Relaxed crystal structures

ScHfTi2N4 (P4/mmm), relaxed in r2SCAN:
{"group": "P4/mmm", "cell": {"a": 4.382, "c": 4.379}, "sites": [["Sc", "1a", 0, 0, 0], ["Hf", "1c", 0.5, 0.5, 0], ["Ti", "2e", 0, 0.5, 0.5], ["N", "1b", 0, 0, 0.5], ["N", "1d", 0.5, 0.5, 0.5], ["N", "2f", 0, 0.5, 0]]}

ScHf2Ti5N8 (I4/mmm), relaxed in r2SCAN:
{"group": "I4/mmm", "cell": {"a": 6.154, "c": 8.703}, "sites": [["Sc", "2a", 0, 0, 0], ["Ti", "2b", 0, 0, 0.5], ["Hf", "4c", 0, 0.5, 0], ["Ti", "8f", 0.25, 0.25, 0.25], ["N", "4e", 0, 0, 0.2539], ["N", "8h", 0.2536, 0.2536, 0], ["N", "4d", 0, 0.5, 0.25]]}

ScHf2Ti5N8 (I4/mmm), relaxed in PBEsol:
{"group": "I4/mmm", "cell": {"a": 6.115, "c": 8.646}, "sites": [["Sc", "2a", 0, 0, 0], ["Ti", "2b", 0, 0, 0.5], ["Hf", "4c", 0, 0.5, 0], ["Ti", "8f", 0.25, 0.25, 0.25], ["N", "4e", 0, 0, 0.254], ["N", "8h", 0.2538, 0.2538, 0], ["N", "4d", 0, 0.5, 0.25]]}

Sc2Hf3Ti7N12 (Cmmm), relaxed in r2SCAN:
{"group": "Cmmm", "cell": {"a": 18.499, "b": 6.17, "c": 4.362}, "sites": [["Ti", "2a", 0, 0, 0], ["Sc", "4g", 0.3345, 0, 0], ["Hf", "4g", 0.1658, 0, 0], ["Hf", "2b", 0.5, 0, 0], ["Ti", "8q", 0.0822, 0.2436, 0.5], ["Ti", "4f", 0.25, 0.25, 0.5], ["N", "8p", 0.0818, 0.2462, 0], ["N", "4e", 0.25, 0.25, 0], ["N", "2d", 0, 0, 0.5], ["N", "4h", 0.3339, 0, 0.5], ["N", "4h", 0.1667, 0, 0.5], ["N", "2c", 0.5, 0, 0.5]]}

Sc2Hf3Ti7N12 (P4/mmm), relaxed in r2SCAN:
{"group": "P4/mmm", "cell": {"a": 4.363, "c": 13.079}, "sites": [["Ti", "1a", 0, 0, 0], ["Hf", "1c", 0.5, 0.5, 0], ["N", "2f", 0, 0.5, 0], ["Ti", "4i", 0, 0.5, 0.1635], ["N", "2g", 0, 0, 0.1628], ["N", "2h", 0.5, 0.5, 0.1659], ["Sc", "2g", 0, 0, 0.3317], ["Hf", "2h", 0.5, 0.5, 0.3331], ["N", "4i", 0, 0.5, 0.3321], ["Ti", "2e", 0, 0.5, 0.5], ["N", "1b", 0, 0, 0.5], ["N", "1d", 0.5, 0.5, 0.5]]}

Sc2Hf3Ti7N12 (P-3m1), relaxed in r2SCAN:
{"group": "P-3m1", "cell": {"a": 3.085, "c": 30.049}, "sites": [["Hf", "1a", 0, 0, 0], ["N", "2d", "1/3", "2/3", 0.0438], ["Sc", "2d", "2/3", "1/3", 0.088], ["N", "2c", 0, 0, 0.1329], ["Hf", "2d", "1/3", "2/3", 0.1767], ["N", "2d", "2/3", "1/3", 0.2202], ["Ti", "2c", 0, 0, 0.2612], ["N", "2d", "1/3", "2/3", 0.3007], ["Ti", "2d", "2/3", "1/3", 0.3403], ["N", "2c", 0, 0, 0.3804], ["Ti", "2d", "1/3", "2/3", 0.4203], ["N", "2d", "2/3", "1/3", 0.4601], ["Ti", "1b", 0, 0, 0.5]]}

ScHfTi2N4 (P3m1), relaxed in r2SCAN:
{"group": "P3m1", "cell": {"a": 3.099, "c": 30.192}, "sites": [["Hf", "1a", 0, 0, 0], ["N", "1b", "1/3", "2/3", 0.0433], ["Sc", "1c", "2/3", "1/3", 0.0879], ["N", "1a", 0, 0, 0.132], ["Hf", "1b", "1/3", "2/3", 0.1753], ["N", "1c", "2/3", "1/3", 0.2186], ["Sc", "1a", 0, 0, 0.2629], ["N", "1b", "1/3", "2/3", 0.3073], ["Hf", "1c", "2/3", "1/3", 0.3505], ["N", "1a", 0, 0, 0.3937], ["Sc", "1b", "1/3", "2/3", 0.4388], ["N", "1c", "2/3", "1/3", 0.4816], ["Ti", "1a", 0, 0, 0.5217], ["N", "1b", "1/3", "2/3", 0.5607], ["Ti", "1c", "2/3", "1/3", 0.5997], ["N", "1a", 0, 0, 0.6398], ["Ti", "1b", "1/3", "2/3", 0.6794], ["N", "1c", "2/3", "1/3", 0.7188], ["Ti", "1a", 0, 0, 0.7582], ["N", "1b", "1/3", "2/3", 0.7979], ["Ti", "1c", "2/3", "1/3", 0.8377], ["N", "1a", 0, 0, 0.8769], ["Ti", "1b", "1/3", "2/3", 0.916], ["N", "1c", "2/3", "1/3", 0.9568]]}

ScHfTi2N4 (R3m), relaxed in r2SCAN:
{"group": "R3m", "cell": {"a": 3.081, "c": 60.954}, "sites": [["Hf", "3a", 0, 0, 0], ["N", "3a", 0, 0, 0.689], ["Sc", "3a", 0, 0, 0.3775], ["N", "3a", 0, 0, 0.0655], ["Hf", "3a", 0, 0, 0.7547], ["N", "3a", 0, 0, 0.1107], ["Sc", "3a", 0, 0, 0.465], ["N", "3a", 0, 0, 0.8207], ["Ti", "3a", 0, 0, 0.1735], ["N", "3a", 0, 0, 0.5263], ["Ti", "3a", 0, 0, 0.8793], ["N", "3a", 0, 0, 0.2325], ["Ti", "3a", 0, 0, 0.5851], ["N", "3a", 0, 0, 0.9383], ["Ti", "3a", 0, 0, 0.2919], ["N", "3a", 0, 0, 0.6437]]}
